Relaxed point defects in GaAlAsP (R3m)

Each is one defect in a periodic cell, named by the atoms that it adds and removes. Nearby atoms may have rearranged, and its site needn't be the most stable one. Unless it was free, the lattice is the bulk crystal's, which may come from another functional.

One interstitial C atom (Al12As12CGa12P12, charge +2), loosely relaxed in HSE06:
49
Lattice="-7.875 2.2733 -6.4316 -1.9688 -7.9566 -6.4316 -9.8438 1.1367 6.4316" pbc="T T T"
Al -9.9 -3.375 -9.671
As -7.877 -4.518 -8.931
As -11.817 -4.548 -8.761
Ga -7.394 -4.263 -6.573
Ga -15.82 -4.51 -6.477
Ga -13.783 -1.186 -6.427
Ga -9.87 -1.106 -6.428
Ga -7.918 2.274 -6.398
Ga -11.952 -4.493 -6.29
P -9.197 -6.056 -6.208
P -15.761 -2.266 -5.67
P -13.885 -5.663 -5.635
P -5.811 -5.709 -5.612
P -11.808 -2.224 -5.606
P -7.867 -2.182 -5.64
P -9.861 1.141 -5.616
C -10.363 -5.42 -5.276
Al -13.847 -5.66 -3.273
Al -10.028 -5.594 -3.277
Al -7.875 -2.318 -3.284
Al -3.956 -2.264 -3.285
Al -15.722 -2.238 -3.314
Al -5.899 1.136 -3.291
Al -9.917 1.17 -3.251
Al -5.919 -5.693 -3.232
Al -11.855 -2.218 -3.246
Al -13.844 1.178 -3.246
As -7.985 -6.742 -2.521
As -7.913 0.01 -2.49
As -13.796 -3.396 -2.418
As -5.905 -3.414 -2.432
As -1.992 -3.38 -2.43
As -9.88 -3.348 -2.416
As -15.78 0.009 -2.42
As -11.871 0.048 -2.415
As -3.969 -0.001 -2.425
Ga -7.925 -0.536 -0.124
Ga -9.884 -3.46 0.042
Ga -13.716 -3.38 0.027
Ga -11.867 0.04 0.016
Ga -3.929 -0.012 0
Ga -15.724 0.066 0.028
P -11.823 -4.573 0.825
P -9.948 -1.182 0.803
P -5.87 -1.186 0.814
P -13.795 -1.119 0.789
P -15.778 2.316 0.782
Al -9.862 -1.13 3.173
As -9.932 1.137 4.014

One interstitial C atom (Al12As12CGa12P12, charge +1, atomic moments summing to 0.5 μB), loosely relaxed in HSE06:
49
Lattice="-7.875 2.2733 -6.4316 -1.9688 -7.9566 -6.4316 -9.8438 1.1367 6.4316" pbc="T T T"
Al -9.871 -3.406 -9.652
As -7.854 -4.557 -8.908
As -11.803 -4.572 -8.734
Ga -15.857 -4.505 -6.501
Ga -7.456 -4.458 -6.499
Ga -13.787 -1.155 -6.426
Ga -9.847 -1.148 -6.433
Ga -5.898 -1.123 -6.413
Ga -7.922 2.273 -6.384
Ga -12.017 -4.525 -6.251
P -9.307 -5.962 -6.114
P -15.753 -2.264 -5.663
P -7.861 -2.287 -5.681
P -13.961 -5.669 -5.637
P -5.718 -5.734 -5.606
P -11.82 -2.228 -5.627
P -9.86 1.113 -5.624
C -10.498 -5.317 -5.161
Al -13.851 -5.667 -3.273
Al -7.866 -2.355 -3.33
Al -15.725 -2.26 -3.303
Al -3.947 -2.277 -3.292
Al -11.846 -2.204 -3.263
Al -5.904 1.122 -3.319
Al -13.856 1.198 -3.281
Al -9.896 1.152 -3.262
Al -5.891 -5.72 -3.234
Al -10.051 -5.503 -3.236
As -7.896 -0.056 -2.593
As -8.004 -6.719 -2.546
As -13.774 -3.398 -2.421
As -5.894 -3.433 -2.437
As -1.971 -3.391 -2.445
As -9.874 -3.286 -2.36
As -15.775 0.002 -2.433
As -3.973 -0.012 -2.427
As -11.883 0.067 -2.431
Ga -7.893 -0.32 -0.2
Ga -13.666 -3.403 0.032
Ga -11.864 0.038 0.011
Ga -3.921 -0.026 0.006
Ga -9.844 -3.385 0.084
P -11.765 -4.563 0.84
P -5.896 -1.153 0.778
P -13.783 -1.137 0.779
P -9.888 -1.094 0.79
P -15.79 2.284 0.755
Al -9.845 -1.103 3.161
As -9.925 1.153 4.034

One interstitial C atom (Al12As12CGa12P12, atomic moments summing to 1 μB), loosely relaxed in HSE06:
49
Lattice="-7.875 2.2733 -6.4316 -1.9688 -7.9566 -6.4316 -9.8438 1.1367 6.4316" pbc="T T T"
Al -9.865 -3.423 -9.649
As -7.799 -4.533 -8.993
As -11.806 -4.566 -8.706
Ga -7.569 -4.504 -6.576
Ga -15.864 -4.519 -6.5
Ga -9.837 -1.139 -6.419
Ga -5.901 -1.14 -6.418
P -9.45 -5.873 -6.276
Ga -7.938 2.269 -6.344
Ga -11.988 -4.476 -6.182
P -15.737 -2.257 -5.709
P -7.861 -2.316 -5.705
P -5.775 -5.713 -5.632
P -13.956 -5.649 -5.636
P -11.827 -2.183 -5.622
P -9.872 1.116 -5.591
C -10.559 -5.341 -5.095
Al -15.69 -2.251 -3.361
Al -13.844 -5.672 -3.271
Al -5.889 -5.728 -3.254
Al -7.875 -2.365 -3.35
Al -3.938 -2.277 -3.29
Al -11.816 -2.209 -3.26
Al -5.913 1.117 -3.314
Al -13.829 1.19 -3.272
Al -10.087 -5.573 -3.237
Al -9.865 1.15 -3.225
As -7.882 -0.087 -2.558
As -7.998 -6.725 -2.542
As -5.892 -3.437 -2.462
As -13.76 -3.394 -2.428
As -1.963 -3.401 -2.439
As -9.863 -3.336 -2.367
As -15.761 -0.003 -2.443
As -3.97 -0.01 -2.417
As -11.858 0.06 -2.409
Ga -7.812 -0.228 -0.129
Ga -13.696 -3.407 0.032
Ga -5.898 -3.413 -0.017
Ga -11.835 0.047 0.033
Ga -3.933 -0.024 0.028
Ga -9.84 -3.363 0.076
P -11.776 -4.548 0.841
P -5.876 -1.191 0.797
P -13.771 -1.133 0.783
P -9.844 -1.076 0.792
P -15.799 2.269 0.761
Al -9.842 -1.106 3.163
As -9.952 1.126 4.092

One interstitial C atom (Al12As12CGa12P12, charge -1, atomic moments summing to 0.4 μB), loosely relaxed in HSE06:
49
Lattice="-7.875 2.2733 -6.4316 -1.9688 -7.9566 -6.4316 -9.8438 1.1367 6.4316" pbc="T T T"
Al -9.87 -3.406 -9.789
As -7.935 -4.596 -8.907
As -11.828 -4.549 -8.93
Ga -11.76 -4.465 -6.468
Ga -9.95 -1.089 -6.531
Ga -15.773 -4.691 -6.418
Ga -7.943 -4.616 -6.446
Ga -13.888 -1.216 -6.407
Ga -4.142 -4.391 -6.329
Ga -6.047 -1.407 -6.306
P -6 -5.758 -5.68
P -9.871 -5.739 -5.693
P -13.652 -5.59 -5.713
P -15.832 -2.382 -5.665
P -8.107 -2.349 -5.692
P -11.851 -2.235 -5.689
P -9.834 1.157 -5.741
C -4.542 -2.592 -5.509
Al -4.191 -2.38 -3.504
Al -9.809 1.14 -3.391
Al -13.835 -5.732 -3.339
Al -9.882 -5.744 -3.325
Al -5.981 -5.748 -3.319
Al -15.798 -2.333 -3.305
Al -11.88 -2.326 -3.314
Al -7.979 -2.33 -3.326
Al -13.835 1.053 -3.253
Al -5.919 1.083 -3.34
As -2.108 -3.381 -2.578
As -11.752 -0.015 -2.568
As -9.922 -3.472 -2.459
As -3.985 -0.117 -2.491
As -7.886 -0.048 -2.48
As -7.926 -6.896 -2.445
As -6.042 -3.493 -2.419
As -13.84 -3.447 -2.401
As -15.802 -0.091 -2.37
Ga -11.344 0.112 -0.172
Ga -11.808 -6.806 -0.018
Ga -9.894 -3.47 -0.002
Ga -7.769 -0.054 -0.016
Ga -3.979 -0.055 -0.035
P -11.912 -4.492 0.72
P -15.814 2.15 0.734
P -9.664 -1.205 0.766
P -5.884 -1.224 0.802
P -13.332 -0.032 0.846
Al -9.872 -1.184 3.139
As -9.885 1.106 3.956

One interstitial C atom (Al12As12CGa12P12, charge -2), loosely relaxed in HSE06:
49
Lattice="-7.875 2.2733 -6.4316 -1.9688 -7.9566 -6.4316 -9.8438 1.1367 6.4316" pbc="T T T"
Al -9.861 -3.397 -9.789
As -7.925 -4.591 -8.904
As -11.824 -4.543 -8.933
Ga -11.754 -4.458 -6.464
Ga -9.973 -1.084 -6.524
Ga -15.777 -4.772 -6.414
Ga -7.949 -4.604 -6.436
Ga -13.919 -1.228 -6.412
Ga -4.174 -4.363 -6.329
Ga -6.038 -1.453 -6.337
P -9.871 -5.741 -5.687
P -6.012 -5.746 -5.656
P -13.632 -5.592 -5.717
P -15.848 -2.422 -5.672
P -8.134 -2.336 -5.69
P -11.871 -2.228 -5.688
P -9.849 1.171 -5.747
C -4.592 -2.598 -5.517
Al -4.109 -2.333 -3.59
Al -13.846 -5.766 -3.357
Al -9.8 1.142 -3.402
Al -9.877 -5.749 -3.317
Al -5.973 -5.702 -3.297
Al -15.783 -2.338 -3.315
Al -11.877 -2.33 -3.316
Al -7.959 -2.338 -3.328
Al -5.912 1.079 -3.334
Al -13.818 1.045 -3.236
As -2.098 -3.375 -2.57
As -11.727 -0.02 -2.57
As -9.909 -3.472 -2.457
As -7.883 -0.05 -2.479
As -3.99 -0.12 -2.457
As -7.909 -6.895 -2.442
As -13.831 -3.471 -2.411
As -5.983 -3.439 -2.419
As -15.798 -0.09 -2.391
Ga -11.377 0.097 -0.157
Ga -11.811 -6.8 -0.001
Ga -9.894 -3.48 0.007
Ga -7.765 -0.06 -0.013
Ga -4.011 -0.038 -0.014
P -11.923 -4.477 0.72
P -15.838 2.125 0.74
P -9.663 -1.204 0.754
P -5.892 -1.234 0.819
P -13.341 0.01 0.842
Al -9.872 -1.182 3.125
As -9.885 1.104 3.963

One interstitial C atom (Al12As12CGa12P12, charge +4), loosely relaxed in HSE06:
49
Lattice="-7.875 2.2733 -6.4316 -1.9688 -7.9566 -6.4316 -9.8438 1.1367 6.4316" pbc="T T T"
Al -9.867 -3.465 -9.749
As -11.834 -4.572 -8.938
As -7.888 -4.551 -8.911
Ga -10.18 -0.973 -6.628
Ga -8.141 -4.7 -6.54
Ga -15.747 -4.474 -6.471
Ga -11.85 -4.544 -6.494
Ga -13.786 -1.144 -6.278
P -9.985 -5.766 -5.671
P -13.817 -5.634 -5.684
P -9.827 1.145 -5.671
P -5.927 -5.191 -5.621
P -7.468 -2.532 -5.619
P -4.362 -2.514 -5.616
P -15.749 -2.273 -5.596
P -11.794 -2.32 -5.642
C -5.908 -3.404 -5.524
Al -13.737 -5.69 -3.33
Al -9.857 -5.692 -3.318
Al -11.741 -2.31 -3.285
Al -9.89 1.109 -3.305
Al -5.962 1.147 -3.313
Al -13.775 1.215 -3.283
Al -5.902 -5.605 -3.19
Al -15.747 -2.273 -3.237
Al -7.806 -2.308 -3.186
Al -3.989 -2.301 -3.205
As -1.939 -3.439 -2.553
As -7.873 -6.761 -2.477
As -13.747 -3.418 -2.528
As -9.793 -3.439 -2.476
As -15.739 0.031 -2.529
As -11.865 -0.033 -2.496
As -7.905 -0.005 -2.505
As -3.945 0.042 -2.549
As -5.884 -3.399 -2.255
Ga -3.966 -0.389 -0.196
Ga -11.399 0.238 -0.18
Ga -13.529 -3.54 -0.146
Ga -7.889 -0.034 -0.063
Ga -15.739 0.287 -0.148
Ga -9.781 -3.446 -0.039
P -9.817 -1.194 0.748
P -11.7 -4.607 0.765
P -5.94 -1.105 0.793
P -15.743 2.402 0.768
Al -9.828 -1.098 3.101
As -9.838 1.137 3.954
Ga -9.836 1.139 6.361

One interstitial C atom (Al12As12CGa12P12, charge +3, atomic moments summing to 0.5 μB), loosely relaxed in HSE06:
49
Lattice="-7.875 2.2733 -6.4316 -1.9688 -7.9566 -6.4316 -9.8438 1.1367 6.4316" pbc="T T T"
Al -9.873 -3.456 -9.746
As -11.842 -4.559 -8.92
As -7.897 -4.557 -8.922
Ga -10.124 -0.994 -6.601
Ga -8.119 -4.686 -6.545
Ga -15.758 -4.477 -6.459
Ga -11.843 -4.544 -6.482
Ga -13.784 -1.141 -6.323
P -9.975 -5.758 -5.662
P -13.818 -5.637 -5.68
P -9.809 1.151 -5.666
P -5.933 -5.214 -5.607
C -5.912 -3.407 -5.599
P -7.491 -2.518 -5.612
P -4.359 -2.513 -5.615
P -15.74 -2.265 -5.6
P -11.793 -2.308 -5.643
Al -13.742 -5.689 -3.326
Al -9.851 -5.69 -3.309
Al -11.747 -2.311 -3.285
Al -9.867 1.122 -3.295
Al -5.959 1.135 -3.308
Al -13.778 1.21 -3.286
Al -5.914 -5.62 -3.237
Al -15.754 -2.276 -3.242
Al -7.825 -2.313 -3.239
Al -3.981 -2.299 -3.245
As -7.873 -6.772 -2.459
As -13.751 -3.417 -2.525
As -9.801 -3.438 -2.46
As -1.939 -3.433 -2.533
As -15.738 0.029 -2.525
As -11.851 -0.024 -2.501
As -7.9 -0.021 -2.489
As -3.939 0.035 -2.532
As -5.889 -3.4 -2.297
Ga -3.951 -0.343 -0.175
Ga -11.424 0.225 -0.174
Ga -11.791 -6.807 -0.058
Ga -13.565 -3.536 -0.136
Ga -7.887 -0.026 -0.052
Ga -15.751 0.259 -0.136
Ga -9.789 -3.45 -0.029
P -11.716 -4.593 0.77
P -9.821 -1.19 0.752
P -5.927 -1.107 0.786
P -15.742 2.386 0.775
Al -9.829 -1.105 3.107
As -9.838 1.137 3.956
